Relaxed structures from a DFT study of these cases:
- tetrakis(dimethylamido)molybdenum adsorbed on a full inhibitor layer of acetylacetone (enol) (bound by Hacac → C5H7O2* + ½ H2; 2.7 per nm²) on bare W(110)
- the reaction Mo(NMe2)4 → C8H23MoN4* + H* (by C-H scission; Mo(NMe2)4 = tetrakis(dimethylamido)molybdenum) at a full inhibitor layer of acetylacetone (enol) (bound by Hacac → C5H7O2* + ½ H2; 2.7 per nm²) on bare W(110)
- the reaction [C5H7O2]* + Mo(NMe2)4 → NMe2* + [C5H7O2]Mo(NMe2)3* (Mo(NMe2)4 = tetrakis(dimethylamido)molybdenum) at a full inhibitor layer of acetylacetone (enol) (bound by Hacac → C5H7O2* + ½ H2; 2.7 per nm²) on bare W(110)
- the reaction Mo(NMe2)4 → Mo(NMe2)3* + NMe2* (Mo(NMe2)4 = tetrakis(dimethylamido)molybdenum) at a full inhibitor layer of acetylacetone (enol) (bound by Hacac → C5H7O2* + ½ H2; 2.7 per nm²) on bare W(110)
- tetrakis(dimethylamido)molybdenum adsorbed on a full inhibitor layer of acetylacetone (enol) (bound by Hacac → C5H7O2* + ½ H2; 2.7 per nm²), less one molecule per cell, on bare W(110)
- the reaction Mo(NMe2)4 → C8H23MoN4* + H* (by C-H scission; Mo(NMe2)4 = tetrakis(dimethylamido)molybdenum) at a full inhibitor layer of acetylacetone (enol) (bound by Hacac → C5H7O2* + ½ H2; 2.7 per nm²), less one molecule per cell, on bare W(110)
- the reaction Mo(NMe2)4 → Mo(NMe2)3* + NMe2* (Mo(NMe2)4 = tetrakis(dimethylamido)molybdenum) at a full inhibitor layer of acetylacetone (enol) (bound by Hacac → C5H7O2* + ½ H2; 2.7 per nm²), less one molecule per cell, on bare W(110)
- the reaction [C5H7O2]* + Mo(NMe2)4 → NMe2* + [C5H7O2]Mo(NMe2)3* (Mo(NMe2)4 = tetrakis(dimethylamido)molybdenum) at a full inhibitor layer of acetylacetone (enol) (bound by Hacac → C5H7O2* + ½ H2; 2.7 per nm²), less one molecule per cell, on bare W(110)

They can include metastable forms and reference structures, such as a clean host or a free molecule. Learned potentials proposed many of the starting structures, and made any amorphous part.

A slab (C23H45MoN4O6W84), relaxed in r2SCAN+rVV10 with the first 42 atoms held:
163
Lattice="12.9382 0 0 -5.9863 11.47 0 0 0 27.5" pbc="T T F"
W 3.862 0.273 6
W 11.586 0.819 6
W 6.373 1.365 6
W 1.159 1.912 6
W 8.883 2.458 6
W 3.669 3.004 6
W -1.545 3.55 6
W 6.179 4.096 6
W 0.965 4.643 6
W 8.69 5.189 6
W 3.476 5.735 6
W -1.738 6.281 6
W 5.986 6.827 6
W 0.772 7.374 6
W 8.497 7.92 6
W 3.283 8.466 6
W -1.931 9.012 6
W 5.793 9.558 6
W 0.579 10.104 6
W -4.635 10.651 6
W 3.09 11.197 6
W 0 0 8.235
W 7.724 0.546 8.235
W 2.51 1.092 8.235
W 10.235 1.639 8.235
W 5.021 2.185 8.235
W -0.193 2.731 8.235
W 7.531 3.277 8.235
W 2.317 3.823 8.235
W 10.042 4.37 8.235
W 4.828 4.916 8.235
W -0.386 5.462 8.235
W 7.338 6.008 8.235
W 2.124 6.554 8.235
W -3.09 7.101 8.235
W 4.635 7.647 8.235
W -0.579 8.193 8.235
W 7.145 8.739 8.235
W 1.931 9.285 8.235
W -3.283 9.832 8.235
W 4.441 10.378 8.235
W -0.772 10.924 8.235
W 3.647 2.996 10.444
W 8.665 5.197 10.444
W 5.784 9.57 10.449
W 3.842 0.273 10.461
W 11.59 0.83 10.453
W 6.372 1.352 10.506
W 1.144 1.877 10.496
W 8.86 2.468 10.465
W -1.538 3.537 10.512
W 6.158 4.081 10.485
W 0.959 4.633 10.473
W 3.476 5.73 10.462
W -1.752 6.258 10.477
W 5.986 6.827 10.469
W 0.776 7.368 10.47
W 8.505 7.926 10.509
W 3.277 8.452 10.454
W -1.915 8.988 10.453
W 0.604 10.111 10.486
W -4.642 10.626 10.526
W 3.098 11.196 10.458
W 4.435 10.312 12.546
W 2.553 1.09 12.633
W 7.541 3.287 12.649
W 2.364 3.795 12.592
W 4.832 4.931 12.626
W 7.299 5.971 12.619
W 2.113 6.532 12.648
W 4.606 7.629 12.616
W -0.565 8.13 12.586
W -0.804 10.859 12.641
W 7.842 0.545 12.726
W 10.203 1.598 12.665
W 4.979 2.14 12.735
W -0.114 2.792 12.728
W 9.961 4.381 12.675
W -0.344 5.46 12.658
W -3.125 7.095 12.685
W 7.027 8.722 12.721
W 1.918 9.257 12.699
W -3.153 9.8 12.707
W 6.916 11.4 12.826
O 12.012 1.51 14.151
O 7.343 1.956 14.256
O -0.596 4.205 14.323
O -3.532 8.48 14.314
O 1.399 10.672 14.287
O -3.497 11.209 14.258
C 5.399 0.581 14.73
C 10.715 1.656 14.733
C 5.968 1.938 14.687
C 10.235 3.025 14.723
C -1.979 4.296 14.674
C 8.027 8.539 14.669
C 0.025 10.73 14.677
C -4.842 11.207 14.713
H 2.031 6.004 14.83
C 7.452 9.889 14.784
H 4.443 0.543 15.247
H 9.28 3.098 15.237
H 7.948 6.535 15.427
H -0.046 8.711 15.399
H 6.571 9.894 15.42
H -1.836 6.24 15.588
H 4.692 11.164 15.554
H 1.285 1.653 15.666
H 2.496 3.766 15.694
H 6.115 3.825 15.677
C 7.679 7.548 15.745
C -0.33 9.718 15.728
C 10.378 0.708 15.835
C -2.175 5.23 15.838
H 0.551 5.99 15.802
C 1.608 6.268 15.845
H 3.896 7.613 15.792
C 1.042 0.62 15.927
C 5.785 2.806 15.9
H 6.606 7.559 15.938
H -1.406 9.721 15.906
H 9.296 0.701 15.975
H 1.705 7.341 15.982
H 9.707 5.283 16.103
H 3.137 9.194 16.07
H 4.729 2.847 16.175
H 0.044 0.6 16.359
H 4.86 8.968 16.397
C 3.879 8.479 16.454
H 1.756 0.269 16.683
H 1.03 3.85 16.679
C 2.101 4.095 16.67
H -1.615 4.872 16.714
H 8.22 7.775 16.675
H 0.193 9.936 16.671
H 10.856 0.976 16.787
H 6.36 2.42 16.755
N 2.324 5.519 16.847
H 2.609 3.518 17.447
H 6.298 5.203 17.657
N 3.601 8.087 17.831
H 6.235 6.879 18.239
Mo 3.08 6.349 18.426
H 0.731 7.978 18.385
C 6.108 5.838 18.534
H 3.182 10.051 18.477
C 3.815 9.196 18.75
H 4.859 9.537 18.718
H 4.91 3.542 18.852
N 4.781 5.649 19.086
H -0.412 6.839 19.114
H 6.869 5.6 19.289
C 0.497 7.428 19.299
C 4.528 4.3 19.55
H 3.444 4.128 19.655
N 1.613 6.578 19.685
H 3.576 8.895 19.77
H 0.27 8.16 20.086
H 4.964 4.118 20.541
H 0.465 5.135 20.729
C 1.325 5.805 20.872
H 2.19 5.207 21.161
H 1.086 6.468 21.716

A slab (C23H45MoN4O6W84), relaxed in r2SCAN+rVV10 with the first 42 atoms held:
163
Lattice="12.9382 0 0 -5.9863 11.47 0 0 0 27.5" pbc="T T F"
W 3.862 0.273 6
W 11.586 0.819 6
W 6.373 1.365 6
W 1.159 1.912 6
W 8.883 2.458 6
W 3.669 3.004 6
W -1.545 3.55 6
W 6.179 4.096 6
W 0.965 4.643 6
W 8.69 5.189 6
W 3.476 5.735 6
W -1.738 6.281 6
W 5.986 6.827 6
W 0.772 7.374 6
W 8.497 7.92 6
W 3.283 8.466 6
W -1.931 9.012 6
W 5.793 9.558 6
W 0.579 10.104 6
W -4.635 10.651 6
W 3.09 11.197 6
W 0 0 8.235
W 7.724 0.546 8.235
W 2.51 1.092 8.235
W 10.235 1.639 8.235
W 5.021 2.185 8.235
W -0.193 2.731 8.235
W 7.531 3.277 8.235
W 2.317 3.823 8.235
W 10.042 4.37 8.235
W 4.828 4.916 8.235
W -0.386 5.462 8.235
W 7.338 6.008 8.235
W 2.124 6.554 8.235
W -3.09 7.101 8.235
W 4.635 7.647 8.235
W -0.579 8.193 8.235
W 7.145 8.739 8.235
W 1.931 9.285 8.235
W -3.283 9.832 8.235
W 4.441 10.378 8.235
W -0.772 10.924 8.235
W 3.647 2.996 10.444
W 8.665 5.199 10.444
W 5.784 9.57 10.45
W 3.842 0.274 10.462
W 11.591 0.831 10.451
W 6.372 1.351 10.505
W 1.145 1.878 10.496
W 8.861 2.468 10.465
W -1.537 3.538 10.512
W 6.158 4.081 10.485
W 0.959 4.633 10.472
W 3.475 5.73 10.463
W -1.752 6.259 10.477
W 5.986 6.827 10.47
W 0.775 7.367 10.47
W 8.504 7.926 10.51
W 3.277 8.451 10.454
W -1.916 8.988 10.454
W 0.603 10.11 10.485
W -4.642 10.626 10.528
W 3.1 11.196 10.457
W 4.434 10.31 12.545
W 2.555 1.091 12.634
W 7.542 3.285 12.648
W 2.364 3.798 12.592
W 4.832 4.932 12.629
W 7.298 5.969 12.619
W 2.113 6.531 12.642
W 4.605 7.628 12.617
W -0.569 8.129 12.587
W -0.804 10.86 12.639
W 7.844 0.542 12.722
W 10.207 1.595 12.664
W 4.98 2.143 12.737
W -0.114 2.796 12.727
W 9.96 4.381 12.67
W -0.342 5.462 12.661
W -3.126 7.096 12.688
W 7.025 8.723 12.724
W 1.919 9.252 12.696
W -3.154 9.801 12.708
W 6.916 11.403 12.825
O 12.007 1.516 14.145
O 7.356 1.949 14.251
O -0.596 4.209 14.326
O -3.544 8.483 14.312
O 1.396 10.665 14.279
O -3.489 11.213 14.259
C 5.405 0.58 14.724
C 10.712 1.667 14.732
C 5.982 1.935 14.683
C 10.231 3.037 14.714
C -1.979 4.304 14.669
C 8.017 8.549 14.676
C 0.024 10.727 14.674
C -4.836 11.22 14.709
C 7.447 9.905 14.777
H 1.96 5.975 14.912
H 4.45 0.549 15.243
H 9.275 3.11 15.227
H -0.081 8.703 15.378
H 6.566 9.915 15.413
H 7.918 6.552 15.455
H -1.842 6.249 15.582
H 4.713 11.19 15.58
H 1.303 1.667 15.663
H 6.166 3.807 15.688
C -0.336 9.713 15.72
C 10.384 0.732 15.845
C -2.186 5.241 15.829
C 7.675 7.573 15.769
C 1.049 0.636 15.922
C 5.815 2.793 15.904
H 2.613 3.848 15.874
H 0.489 5.92 15.888
C 1.527 6.264 15.904
H 3.924 7.733 15.897
H 3.227 9.357 15.87
H -1.408 9.739 15.918
H 9.301 0.712 15.983
H 1.561 7.349 15.985
H 6.608 7.607 15.992
H 9.692 5.296 16.08
H 4.763 2.85 16.185
H 0.049 0.623 16.349
C 3.85 8.667 16.458
H 4.856 9.105 16.53
H 1.755 0.278 16.681
H -1.638 4.883 16.712
H 8.244 7.801 16.682
H 0.211 9.906 16.655
H 10.854 1.02 16.795
H 6.386 2.388 16.752
C 2.245 4.183 16.857
N 2.311 5.632 16.942
H 1.212 3.823 16.954
H 5.209 5.29 17.311
H 2.858 3.725 17.636
N 3.281 8.443 17.777
H 2.699 10.438 18.104
C 5.572 5.377 18.337
H 6.459 6.027 18.336
Mo 2.919 6.672 18.441
C 3.293 9.649 18.586
H 5.889 4.378 18.667
H 4.312 10.042 18.717
H 0.558 8.419 18.828
N 4.522 5.898 19.199
H -0.545 7.086 19.225
C 0.337 7.646 19.566
H 2.866 9.451 19.571
N 1.491 6.778 19.745
H 0.351 5.103 20.38
H 0.072 8.14 20.511
C 4.986 6.133 20.554
H 5.845 6.818 20.578
C 1.22 5.704 20.685
H 2.086 5.044 20.762
H 5.301 5.192 21.026
H 4.183 6.563 21.156
H 1.007 6.106 21.685

A slab (C15H21O6W84), relaxed in r2SCAN+rVV10 with the first 42 atoms held:
126
Lattice="12.9382 0 0 -5.9863 11.47 0 0 0 25" pbc="T T F"
W 3.862 0.273 6
W 11.586 0.819 6
W 6.373 1.365 6
W 1.159 1.912 6
W 8.883 2.458 6
W 3.669 3.004 6
W -1.545 3.55 6
W 6.179 4.096 6
W 0.965 4.643 6
W 8.69 5.189 6
W 3.476 5.735 6
W -1.738 6.281 6
W 5.986 6.827 6
W 0.772 7.374 6
W 8.497 7.92 6
W 3.283 8.466 6
W -1.931 9.012 6
W 5.793 9.558 6
W 0.579 10.104 6
W -4.635 10.651 6
W 3.09 11.197 6
W 0 0 8.235
W 7.724 0.546 8.235
W 2.51 1.092 8.235
W 10.235 1.639 8.235
W 5.021 2.185 8.235
W -0.193 2.731 8.235
W 7.531 3.277 8.235
W 2.317 3.823 8.235
W 10.042 4.37 8.235
W 4.828 4.916 8.235
W -0.386 5.462 8.235
W 7.338 6.008 8.235
W 2.124 6.554 8.235
W -3.09 7.101 8.235
W 4.635 7.647 8.235
W -0.579 8.193 8.235
W 7.145 8.739 8.235
W 1.931 9.285 8.235
W -3.283 9.832 8.235
W 4.441 10.378 8.235
W -0.772 10.924 8.235
W 11.59 0.829 10.448
W 3.648 2.996 10.444
W 8.668 5.197 10.444
W 3.843 0.272 10.464
W 6.374 1.35 10.506
W 1.145 1.878 10.497
W 8.861 2.468 10.461
W -1.537 3.537 10.515
W 6.161 4.08 10.482
W 0.959 4.631 10.476
W 3.474 5.729 10.461
W -1.75 6.257 10.48
W 5.987 6.827 10.47
W 0.775 7.367 10.469
W 8.503 7.926 10.51
W 3.278 8.453 10.452
W -1.919 8.988 10.453
W 5.782 9.569 10.451
W 0.602 10.109 10.485
W -4.643 10.625 10.526
W 3.097 11.196 10.459
W 4.427 10.309 12.546
W 2.551 1.096 12.631
W 7.544 3.288 12.642
W 2.363 3.803 12.6
W 4.827 4.932 12.625
W 7.297 5.969 12.619
W 2.113 6.528 12.622
W 4.596 7.627 12.623
W -0.568 8.127 12.589
W -0.807 10.857 12.642
W 7.836 0.549 12.723
W 10.203 1.597 12.663
W 4.978 2.14 12.738
W -0.116 2.788 12.732
W 9.964 4.38 12.676
W -0.327 5.464 12.677
W -3.129 7.093 12.69
W 7.015 8.722 12.721
W 1.919 9.247 12.703
W -3.158 9.8 12.708
W 6.906 11.402 12.823
O 11.984 1.501 14.137
O 7.309 1.958 14.24
O -3.511 11.21 14.247
O -0.616 4.185 14.307
O -3.563 8.482 14.304
O 1.367 10.671 14.256
C 5.38 0.575 14.74
C 10.691 1.646 14.734
C 5.94 1.934 14.696
C 10.218 3.019 14.731
C -1.99 4.283 14.682
C 7.999 8.548 14.676
C 0.005 10.728 14.685
C -4.853 11.214 14.713
C 7.433 9.902 14.786
H 9.263 3.097 15.244
H 4.425 0.535 15.257
H 7.893 6.544 15.434
H -0.002 8.709 15.407
H 6.55 9.91 15.418
H 4.634 11.141 15.541
H -1.78 6.218 15.587
H 1.292 1.667 15.664
H 6.101 3.818 15.693
C -0.329 9.704 15.73
C 10.351 0.692 15.83
C -2.16 5.225 15.842
C 7.651 7.563 15.758
C 1.034 0.636 15.921
C 5.759 2.803 15.909
H -1.407 9.672 15.894
H 9.272 0.709 15.987
H 6.584 7.599 15.978
H 9.723 5.316 16.102
H 4.701 2.855 16.173
H 0.035 0.626 16.347
H 1.736 0.277 16.683
H -1.614 4.853 16.717
H 8.217 7.779 16.673
H 0.172 9.936 16.678
H 10.845 0.944 16.775
H 6.318 2.408 16.767

A slab (C23H45MoN4O6W84), relaxed in r2SCAN+rVV10 with the first 42 atoms held:
163
Lattice="12.9382 0 0 -5.9863 11.47 0 0 0 27.5" pbc="T T F"
W 3.862 0.273 6
W 11.586 0.819 6
W 6.373 1.365 6
W 1.159 1.912 6
W 8.883 2.458 6
W 3.669 3.004 6
W -1.545 3.55 6
W 6.179 4.096 6
W 0.965 4.643 6
W 8.69 5.189 6
W 3.476 5.735 6
W -1.738 6.281 6
W 5.986 6.827 6
W 0.772 7.374 6
W 8.497 7.92 6
W 3.283 8.466 6
W -1.931 9.012 6
W 5.793 9.558 6
W 0.579 10.104 6
W -4.635 10.651 6
W 3.09 11.197 6
W 0 0 8.235
W 7.724 0.546 8.235
W 2.51 1.092 8.235
W 10.235 1.639 8.235
W 5.021 2.185 8.235
W -0.193 2.731 8.235
W 7.531 3.277 8.235
W 2.317 3.823 8.235
W 10.042 4.37 8.235
W 4.828 4.916 8.235
W -0.386 5.462 8.235
W 7.338 6.008 8.235
W 2.124 6.554 8.235
W -3.09 7.101 8.235
W 4.635 7.647 8.235
W -0.579 8.193 8.235
W 7.145 8.739 8.235
W 1.931 9.285 8.235
W -3.283 9.832 8.235
W 4.441 10.378 8.235
W -0.772 10.924 8.235
W 3.839 0.302 10.446
W 8.869 2.468 10.449
W 8.677 5.196 10.441
W 0.767 7.376 10.431
W -1.928 8.991 10.429
W 3.105 11.182 10.437
W 11.595 0.82 10.467
W 6.366 1.353 10.49
W 1.155 1.91 10.522
W 3.662 3.003 10.474
W -1.532 3.526 10.499
W 6.157 4.078 10.485
W 0.964 4.641 10.485
W 3.484 5.716 10.5
W -1.76 6.252 10.471
W 5.984 6.811 10.475
W 8.493 7.922 10.513
W 3.285 8.435 10.472
W 5.786 9.542 10.48
W 0.607 10.11 10.453
W -4.65 10.633 10.52
W -0.558 8.147 12.544
W 4.435 10.327 12.541
W 2.555 1.103 12.619
W 7.535 3.309 12.558
W -0.365 5.516 12.614
W 7.301 6.005 12.64
W 2.08 6.53 12.642
W 1.91 9.248 12.634
W -0.822 10.869 12.58
W 7.832 0.53 12.677
W 10.161 1.566 12.653
W -0.165 2.781 12.729
W 9.961 4.362 12.721
W 4.833 4.912 12.666
W -3.113 7.09 12.661
W 7.037 8.686 12.739
W -3.159 9.84 12.656
W 5.015 2.129 12.827
W 2.339 3.82 12.877
W 4.551 7.619 12.884
W 6.934 11.41 12.864
O 7.212 1.9 14.087
O -1.052 4.204 14.069
O 12.056 1.519 14.226
O -3.39 8.521 14.224
O 1.357 10.695 14.218
O -3.463 11.22 14.267
C 5.312 0.474 14.592
C -0.011 10.643 14.579
C 10.72 1.539 14.727
C 10.057 2.83 14.698
C 10.606 4.184 14.734
C 8.234 8.535 14.741
C 7.519 9.826 14.654
C -4.808 11.177 14.72
C 5.97 1.786 14.813
H 6.619 6.04 14.843
Mo 3.218 5.793 14.92
H 2.131 8.612 14.939
N 4.083 7.856 15.013
H 3.419 9.862 15.014
H 4.381 0.405 15.146
N 2.325 3.781 15.07
H 9.093 2.769 15.198
H 6.759 4.312 15.173
H -0.047 8.64 15.302
H 6.679 9.789 15.33
H 2.931 1.78 15.375
H 4.219 2.977 15.405
C 3.103 8.873 15.364
H 0.416 4.526 15.497
H 0.045 6.421 15.525
H 6.093 7.656 15.507
C 6.364 5.249 15.576
C -0.333 9.64 15.633
H 0.544 2.795 15.661
C 3.198 2.785 15.694
H 4.935 11.123 15.702
C 1.07 3.738 15.817
N 4.942 5.217 15.798
H -2.147 6.022 15.827
H -1.407 9.635 15.824
C 10.483 0.634 15.89
C 5.188 8.031 15.946
H 9.411 0.501 16.041
C -2.407 4.976 15.995
H 8.565 6.817 16.011
C 1.054 0.24 16.129
C 8.338 7.876 16.101
H 1.339 1.274 16.245
H 5.322 9.092 16.175
C 6.276 1.987 16.28
H 9.503 4.93 16.359
N 1.949 6.483 16.429
H 2.955 8.948 16.448
H 0.034 0.131 16.488
H 6.752 2.938 16.505
H 6.899 5.485 16.505
C 0.506 6.534 16.507
H 6.97 1.189 16.578
H -3.746 8.352 16.597
H 0.202 9.856 16.569
H 7.472 8.011 16.741
H 10.92 1.043 16.812
H 3.103 2.823 16.788
H -1.758 4.56 16.774
H -4.282 11.106 16.776
H 5.381 1.879 16.89
H 1.272 3.859 16.891
H 0.183 7.495 16.926
H 5.024 7.53 16.904
C 4.69 4.876 17.199
H 0.101 5.765 17.182
H 3.623 4.818 17.404
H 5.129 3.914 17.47
C 2.425 6.946 17.717
H 3.503 7.067 17.756
H 5.132 5.632 17.864
H 1.97 7.911 17.993
H 2.147 6.237 18.516

A slab (C23H45MoN4O6W84), relaxed in r2SCAN+rVV10 with the first 42 atoms held:
163
Lattice="12.9382 0 0 -5.9863 11.47 0 0 0 27.5" pbc="T T F"
W 3.862 0.273 6
W 11.586 0.819 6
W 6.373 1.365 6
W 1.159 1.912 6
W 8.883 2.458 6
W 3.669 3.004 6
W -1.545 3.55 6
W 6.179 4.096 6
W 0.965 4.643 6
W 8.69 5.189 6
W 3.476 5.735 6
W -1.738 6.281 6
W 5.986 6.827 6
W 0.772 7.374 6
W 8.497 7.92 6
W 3.283 8.466 6
W -1.931 9.012 6
W 5.793 9.558 6
W 0.579 10.104 6
W -4.635 10.651 6
W 3.09 11.197 6
W 0 0 8.235
W 7.724 0.546 8.235
W 2.51 1.092 8.235
W 10.235 1.639 8.235
W 5.021 2.185 8.235
W -0.193 2.731 8.235
W 7.531 3.277 8.235
W 2.317 3.823 8.235
W 10.042 4.37 8.235
W 4.828 4.916 8.235
W -0.386 5.462 8.235
W 7.338 6.008 8.235
W 2.124 6.554 8.235
W -3.09 7.101 8.235
W 4.635 7.647 8.235
W -0.579 8.193 8.235
W 7.145 8.739 8.235
W 1.931 9.285 8.235
W -3.283 9.832 8.235
W 4.441 10.378 8.235
W -0.772 10.924 8.235
W 8.864 2.46 10.443
W 8.675 5.194 10.429
W 0.765 7.378 10.429
W -1.932 8.996 10.433
W 3.106 11.183 10.42
W 3.826 0.308 10.451
W 11.603 0.83 10.451
W 6.356 1.352 10.492
W 1.154 1.919 10.508
W -1.537 3.535 10.478
W 6.149 4.077 10.507
W 0.969 4.65 10.478
W 3.484 5.72 10.507
W -1.76 6.264 10.462
W 5.967 6.799 10.503
W 8.484 7.925 10.514
W 3.285 8.426 10.462
W 5.791 9.544 10.457
W 0.603 10.103 10.453
W -4.633 10.662 10.534
W 3.649 2.993 10.564
W 4.44 10.327 12.507
W 10.174 1.555 12.643
W 7.561 3.263 12.557
W -0.37 5.539 12.588
W 7.331 5.966 12.612
W -0.563 8.164 12.553
W 1.916 9.252 12.6
W -0.824 10.859 12.558
W 7.853 0.485 12.663
W -0.217 2.795 12.653
W 9.964 4.366 12.687
W 2.116 6.52 12.685
W -3.105 7.087 12.655
W -3.163 9.88 12.657
W 5.072 2.088 12.836
W 2.376 3.808 12.802
W 4.602 7.699 12.805
W 7.068 8.702 12.757
W 6.96 11.421 12.766
W 2.347 1.161 12.944
W 4.838 4.868 12.863
O 11.942 1.508 14.12
O 7.347 1.854 14.11
O -1.068 4.238 14.055
O -3.497 8.529 14.17
O 1.502 10.632 14.243
O -3.309 11.147 14.424
C 0.127 10.552 14.532
C 5.447 0.395 14.557
H 7.046 6.33 14.604
C 7.489 9.992 14.555
C 10.647 1.58 14.72
N 2.237 2.677 14.688
C 10.024 2.893 14.682
C 10.589 4.235 14.704
C -4.668 11.27 14.738
C 6.111 1.7 14.814
C 8.147 8.66 14.755
Mo 3.352 6.148 14.867
H 7.309 4.564 15.007
N 5.287 5.168 15.05
N 4.252 7.993 15.04
H 4.54 0.298 15.137
H 0.73 4.08 15.12
H 2.267 8.697 15.118
H 4.262 2.636 15.194
H 9.066 2.848 15.194
C 6.702 5.451 15.214
H 6.637 10.014 15.225
H 0.034 6.156 15.291
H 3.501 9.954 15.27
H 0.116 8.566 15.355
H 0.238 2.429 15.483
C 1.07 3.125 15.488
C 3.237 8.931 15.536
C 3.308 2.334 15.614
H 6.214 7.615 15.616
C -0.214 9.573 15.62
H -2.205 6.123 15.716
H 3.35 1.268 15.823
H -1.295 9.547 15.768
H 4.936 11.216 15.77
C 10.466 0.724 15.926
C -2.498 5.09 15.917
C 5.319 8.033 16.027
H 9.401 0.576 16.114
C 1.092 0.219 16.186
H 9.384 5.085 16.194
H 6.942 5.779 16.236
N 1.89 6.205 16.244
H 8.554 7.126 16.235
C 8.348 8.195 16.185
C 6.443 1.87 16.283
C 0.454 6.175 16.296
H 5.518 9.071 16.314
H 0.031 0.355 16.378
H 3.769 4.563 16.424
C 4.857 4.67 16.36
H 1.606 1.11 16.504
H 6.968 2.804 16.494
H 1.367 3.282 16.529
H -3.688 8.703 16.546
H 7.116 1.047 16.558
H 3.166 2.818 16.581
H 5.258 3.697 16.606
H 3.154 8.861 16.631
H 0.274 9.851 16.567
H 10.916 1.181 16.818
H -1.93 4.706 16.773
H 0.057 7.058 16.819
H -4.543 10.864 16.816
H 5.563 1.788 16.923
H 0.102 5.297 16.856
H 7.539 8.443 16.866
H 5.05 7.514 16.959
H 5.186 5.371 17.138
C 2.373 6.342 17.613
H 3.452 6.478 17.671
H 1.913 7.218 18.094
H 2.11 5.461 18.221

A slab (C23H45MoN4O6W84), relaxed in r2SCAN+rVV10 with the first 42 atoms held:
163
Lattice="12.9382 0 0 -5.9863 11.47 0 0 0 27.5" pbc="T T F"
W 3.862 0.273 6
W 11.586 0.819 6
W 6.373 1.365 6
W 1.159 1.912 6
W 8.883 2.458 6
W 3.669 3.004 6
W -1.545 3.55 6
W 6.179 4.096 6
W 0.965 4.643 6
W 8.69 5.189 6
W 3.476 5.735 6
W -1.738 6.281 6
W 5.986 6.827 6
W 0.772 7.374 6
W 8.497 7.92 6
W 3.283 8.466 6
W -1.931 9.012 6
W 5.793 9.558 6
W 0.579 10.104 6
W -4.635 10.651 6
W 3.09 11.197 6
W 0 0 8.235
W 7.724 0.546 8.235
W 2.51 1.092 8.235
W 10.235 1.639 8.235
W 5.021 2.185 8.235
W -0.193 2.731 8.235
W 7.531 3.277 8.235
W 2.317 3.823 8.235
W 10.042 4.37 8.235
W 4.828 4.916 8.235
W -0.386 5.462 8.235
W 7.338 6.008 8.235
W 2.124 6.554 8.235
W -3.09 7.101 8.235
W 4.635 7.647 8.235
W -0.579 8.193 8.235
W 7.145 8.739 8.235
W 1.931 9.285 8.235
W -3.283 9.832 8.235
W 4.441 10.378 8.235
W -0.772 10.924 8.235
W 3.827 0.305 10.447
W 8.668 5.198 10.447
W 0.778 7.374 10.439
W -1.925 8.998 10.429
W 3.104 11.183 10.429
W 11.605 0.823 10.456
W 6.362 1.354 10.497
W 1.153 1.915 10.51
W 8.864 2.463 10.452
W 3.638 2.987 10.519
W -1.542 3.533 10.486
W 6.165 4.081 10.479
W 0.962 4.644 10.466
W 3.479 5.734 10.498
W -1.763 6.264 10.466
W 5.983 6.803 10.502
W 8.488 7.928 10.511
W 3.29 8.431 10.462
W 5.787 9.537 10.467
W 0.604 10.106 10.461
W -4.632 10.66 10.52
W -0.551 8.157 12.548
W 4.441 10.31 12.519
W 10.179 1.554 12.635
W 7.543 3.298 12.604
W -0.364 5.524 12.589
W 2.095 6.523 12.646
W -3.114 7.083 12.645
W 1.923 9.23 12.627
W -3.145 9.871 12.635
W -0.811 10.876 12.572
W 7.856 0.483 12.667
W -0.213 2.784 12.652
W 9.96 4.372 12.71
W 4.843 4.925 12.718
W 7.293 5.987 12.67
W 7.071 8.716 12.739
W 5.053 2.129 12.762
W 2.361 3.852 12.767
W -5.948 11.408 12.774
W 2.384 1.16 12.933
W 4.564 7.629 12.895
O 11.931 1.468 14.098
O 7.433 1.862 14.132
O -0.993 4.206 14.068
O -3.41 8.526 14.17
O 1.431 10.641 14.236
O -3.222 11.132 14.38
C 7.568 9.979 14.547
C 5.445 0.514 14.587
N 2.3 2.668 14.597
C 0.054 10.644 14.568
C 10.644 1.567 14.715
C 6.137 1.805 14.725
C 10.072 2.896 14.73
C 10.667 4.222 14.719
C 8.234 8.639 14.739
C -4.568 11.242 14.73
H 4.364 2.936 14.971
Mo 3.892 5.862 15.04
H 0.565 5.849 15.058
N 4.237 7.923 15.067
H 2.173 8.389 15.052
H 4.527 0.501 15.164
H 0.287 2.318 15.248
H 9.115 2.882 15.246
H 3.267 9.776 15.241
H 0.842 3.986 15.34
H 6.749 10.02 15.254
H -0.088 8.654 15.355
C 3.419 2.867 15.497
C 1.129 2.955 15.463
H 6.928 5.989 15.477
C 3.097 8.736 15.513
H 6.232 7.875 15.61
H 4.841 11.117 15.582
H -2.003 6.11 15.69
C -0.321 9.681 15.653
C 10.429 0.628 15.848
H -1.394 9.738 15.839
C -2.347 5.099 15.924
H 9.361 0.518 16.04
C 5.307 8.268 15.989
C 6.328 2.247 16.147
H 3.261 3.795 16.06
C 0.845 6.077 16.086
H 5.378 9.354 16.084
C 1.295 0.187 16.184
H 3.477 2.067 16.25
H 6.682 3.27 16.175
H 9.548 5.154 16.239
N 2.274 6.06 16.248
H 8.689 7.138 16.226
C 8.439 8.194 16.173
H 0.442 7.07 16.329
H 0.29 0.522 16.434
H 2.007 0.956 16.45
H 1.384 2.817 16.518
N 5.212 5.29 16.475
C 6.614 5.636 16.462
H -3.622 8.745 16.534
H 7.092 1.597 16.593
H 2.986 8.688 16.601
H 0.222 9.9 16.584
H 5.43 2.157 16.748
H 7.253 4.784 16.731
H 10.92 0.97 16.769
H -1.76 4.698 16.76
H 0.354 5.371 16.771
H 7.613 8.411 16.843
H -4.468 10.779 16.798
H 5.114 7.876 16.995
H 6.825 6.412 17.209
C 2.519 6.516 17.614
H 3.912 4.328 17.85
C 4.927 4.712 17.779
H 3.564 6.752 17.791
H 1.923 7.411 17.84
H 5.623 3.898 18.011
H 2.212 5.747 18.338
H 5.056 5.464 18.575
